Relaxed structures: Fm-3m Ir(111) on Fm-3m Ni(111)

3 cells of Ir(111) on 4 of Ni(111), with [11-2] along [10-1]; the film is strained by +4.5% and +4.5% in the plane and −2.0% along its normal. The learned potential PET-MAD placed the film on the substrate, for up to three pairs of terminations. DFT then relaxed up to 6 Å on each side of the interface, with the rest of the substrate held and the rest of the film rigid, and the same atoms of each slab alone.

The strained slab of Fm-3m Ir(111) alone (Ir18), relaxed in r2SCAN+rVV10:
18
Lattice="4.9059 0 0 -2.4529 4.2486 0 0 0 24" pbc="T T F"
Ir 2.455 1.41 6.679
Ir 0.002 2.826 6.679
Ir 2.455 4.243 6.679
Ir -0.812 1.416 8.774
Ir 1.641 2.832 8.774
Ir -0.812 4.248 8.774
Ir 3.28 0.007 10.925
Ir 0.827 1.423 10.925
Ir -1.626 2.84 10.925
Ir 0.008 0.005 13.098
Ir 2.461 1.421 13.098
Ir 0.008 2.837 13.098
Ir 1.645 0.005 15.263
Ir -0.808 1.421 15.263
Ir 1.645 2.837 15.263
Ir 3.278 0.003 17.358
Ir 0.825 1.419 17.358
Ir -1.628 2.836 17.358
